Relaxed surfaces of TiO2 (Pn-3m)

Miller indices refer to the conventional cell with roughly a = 4.2 Å. A slab's termination, or an adsorbate's site, needn't be the most stable one. Unless it was free, the lattice is the bulk crystal's, which may come from another functional.

A (111) slab (20 O and 10 Ti atoms), relaxed in r2SCAN with the first 12 atoms held:
30
Lattice="5.9558 0 0 2.9779 5.1579 0 0 0 26.8573" pbc="T T F"
Ti 2.978 1.719 11.605
O 0 0 12.213
O 2.978 0 12.213
O 1.489 2.579 12.213
O 4.467 2.579 12.213
Ti 5.956 3.439 12.821
Ti 0 0 14.037
O 1.489 0.86 14.644
O 4.467 0.86 14.644
O 2.978 3.439 14.644
O 5.956 3.439 14.644
Ti 2.978 1.719 15.252
O 4.519 2.83 7.592
O 7.388 2.836 7.592
Ti 2.976 3.06 8.572
Ti 5.952 3.217 8.653
O 4.29 4.313 9.567
O 7.622 4.314 9.571
O 2.976 1.728 9.794
O 5.954 1.832 9.775
Ti 5.956 0.112 10.381
Ti 5.858 3.494 16.477
O 2.972 1.725 17.063
O 4.37 4.356 17.082
O 6.031 1.88 17.29
O 7.343 4.153 17.286
Ti 3.172 5.05 18.204
Ti 1.818 2.392 18.285
O 1.245 0.94 19.265
O 2.784 3.617 19.265

A (111) slab (20 O and 10 Ti atoms), relaxed in r2SCAN:
30
Lattice="5.9558 0 0 2.9779 5.1579 0 0 0 25.6416" pbc="T T F"
O 1.499 0.866 7.809
O 4.456 0.866 7.809
O 2.978 3.427 7.809
O 5.956 3.439 8.09
Ti 0 0 8.336
Ti 2.978 1.719 8.418
Ti 5.956 3.439 9.699
O 5.956 1.547 10.11
O 4.318 4.384 10.11
O 7.594 4.384 10.11
O 2.978 1.719 10.337
Ti 0 0 11.029
Ti 2.978 1.719 12.143
O 0 0 12.821
O 2.978 0 12.821
O 1.489 2.579 12.821
O 4.467 2.579 12.821
Ti 5.956 3.439 13.498
Ti 0 0 14.613
O 5.956 3.439 15.305
O 1.34 0.774 15.532
O 4.616 0.774 15.532
O 2.978 3.611 15.532
Ti 2.978 1.719 15.943
Ti 5.956 3.439 17.224
Ti 0 0 17.306
O 2.978 1.719 17.551
O 5.956 1.731 17.832
O 4.477 4.292 17.832
O 7.434 4.292 17.832

A (210) slab (48 O and 24 Ti atoms), relaxed in r2SCAN with the first 28 atoms held:
72
Lattice="8.4228 0 0 0 9.417 0 0 0 26.0004" pbc="T T F"
O 3.159 2.354 11.117
O 7.37 2.354 11.117
O 1.053 7.063 11.117
O 5.264 7.063 11.117
Ti 0 3.767 11.588
Ti 4.211 3.767 11.588
O 1.053 0.471 12.058
O 5.264 0.471 12.058
O 3.159 5.179 12.058
O 7.37 5.179 12.058
Ti 2.106 6.592 12.529
Ti 6.317 6.592 12.529
O 1.053 3.296 13
O 5.264 3.296 13
O 3.159 8.004 13
O 7.37 8.004 13
Ti 0 0 13.471
Ti 4.211 0 13.471
O 3.159 1.413 13.942
O 7.37 1.413 13.942
O 1.053 6.121 13.942
O 5.264 6.121 13.942
Ti 2.106 2.825 14.413
Ti 6.317 2.825 14.413
O 3.159 4.238 14.884
O 7.37 4.238 14.884
O 1.053 8.946 14.884
O 5.264 8.946 14.884
O 3.706 1.574 6.925
O 1.192 3.974 7.404
O 6.948 3.633 8.148
O 3.72 4.103 8.328
O 1.163 6.731 8.304
O 5.053 6.662 8.272
Ti 3.676 2.161 8.418
Ti 0.239 3.083 8.501
Ti 2.124 5.181 8.633
Ti 5.845 5 8.78
O 1.543 1.69 9.041
O 5.269 1.428 9.326
O 7.25 6.021 9.453
Ti 0.005 7.326 9.62
Ti 4.228 7.449 9.673
O 0.914 4.191 9.919
O 3.087 6.143 9.859
O 7.476 8.958 9.872
O 3.173 9.055 9.926
O 5.383 4.3 10.365
Ti 2.123 0.903 10.636
Ti 6.345 0.855 10.583
Ti 4.109 5.694 15.255
Ti 0.06 5.575 15.399
O 1.115 2.215 15.728
O 5.375 2.493 15.939
O 7.41 6.867 15.928
O 2.959 6.844 16.097
Ti 6.276 8.322 16.273
Ti 0.826 0.561 16.526
O 5.176 5.25 16.632
O 7.471 0.097 16.739
O 0.811 4.751 17.009
Ti 5.104 3.602 17.364
O 2.195 9.22 17.461
Ti 3.285 7.807 17.599
O 5.069 8.141 17.621
O 0.424 1.772 18.112
O 3.455 3.697 18.146
Ti 8.337 3.386 18.23
Ti 2.171 4.952 18.38
O 6.527 3.519 18.452
O 2.731 6.598 18.856
O 0.989 4.212 19.487

A (221) slab (64 O and 32 Ti atoms), relaxed in r2SCAN with the first 32 atoms held:
96
Lattice="9.417 0 0 -3.7668 11.3004 0 0 0 25.9304" pbc="T T F"
Ti 5.65 5.022 11.21
Ti 3.767 10.673 11.21
O 3.296 1.099 11.561
O 2.354 3.924 11.561
O 1.413 6.749 11.561
O 0.471 9.574 11.561
Ti -0.942 2.825 11.912
Ti -2.825 8.475 11.912
O 0.471 1.726 12.263
O -0.471 4.552 12.263
O -1.413 7.377 12.263
O -2.354 10.202 12.263
Ti 1.883 0.628 12.614
Ti 0 6.278 12.614
O 7.063 2.354 12.965
O 6.121 5.179 12.965
O 5.179 8.004 12.965
O 4.238 10.83 12.965
Ti 2.825 4.081 13.316
Ti 0.942 9.731 13.316
O 5.179 0.157 13.667
O 4.238 2.982 13.667
O 3.296 5.807 13.667
O 2.354 8.632 13.667
Ti 5.65 1.883 14.018
Ti 3.767 7.534 14.018
O 2.354 0.785 14.369
O 1.413 3.61 14.369
O 0.471 6.435 14.369
O -0.471 9.26 14.369
Ti 6.592 5.336 14.72
Ti 4.708 10.986 14.72
O 6.688 1.854 7.934
O -1.408 4.599 7.898
O 4.804 7.504 7.934
O -3.292 10.249 7.898
O 5.433 4.661 8.296
O 3.55 10.311 8.296
Ti 6.007 0.155 8.489
Ti 4.123 5.805 8.489
O 2.868 4.396 8.582
O 0.985 10.046 8.582
Ti 6.872 3.442 8.751
Ti 4.989 9.092 8.751
O 4.322 1.347 8.945
O 2.438 6.997 8.945
Ti 0.978 0.213 9.118
Ti -0.905 5.863 9.118
O 1.272 2.032 9.15
O -0.612 7.682 9.15
O 0.474 4.966 9.742
O -1.41 10.616 9.742
Ti 1.77 3.696 9.762
Ti -0.113 9.346 9.762
O 7.961 2.816 10.21
O 6.077 8.466 10.21
O 7.099 5.473 10.276
O 5.216 11.123 10.276
O 6.174 0.406 10.454
O 4.291 6.056 10.454
Ti 4.688 1.608 10.568
O 5.397 3.346 10.621
Ti 2.804 7.259 10.568
O 3.513 8.996 10.621
O 7.8 4.148 15.31
O 5.917 9.798 15.31
Ti -0.007 3.183 15.362
Ti -1.89 8.833 15.362
O 8.943 1.328 15.476
O 7.059 6.979 15.476
O 6.067 2.185 15.72
O 5.163 4.827 15.655
O 4.184 7.835 15.72
O 3.28 10.478 15.655
Ti 2.958 0.954 16.169
O 3.233 2.748 16.188
Ti 1.075 6.604 16.169
O 1.349 8.398 16.188
Ti 3.798 4.292 16.813
O 2.472 5.572 16.78
Ti 1.915 9.942 16.813
O 0.589 11.222 16.78
O 0.443 3.193 16.985
O -1.44 8.843 16.985
Ti 6.562 3.339 17.179
Ti 4.679 8.989 17.179
O 1.66 0.855 17.348
O -0.224 6.505 17.348
Ti -0.19 1.229 17.442
Ti -2.073 6.879 17.442
O 6.982 5.178 17.635
O 5.098 10.828 17.635
O 7.663 2.179 17.996
O 4.959 3.582 18.033
O 5.78 7.829 17.996
O 3.076 9.232 18.033
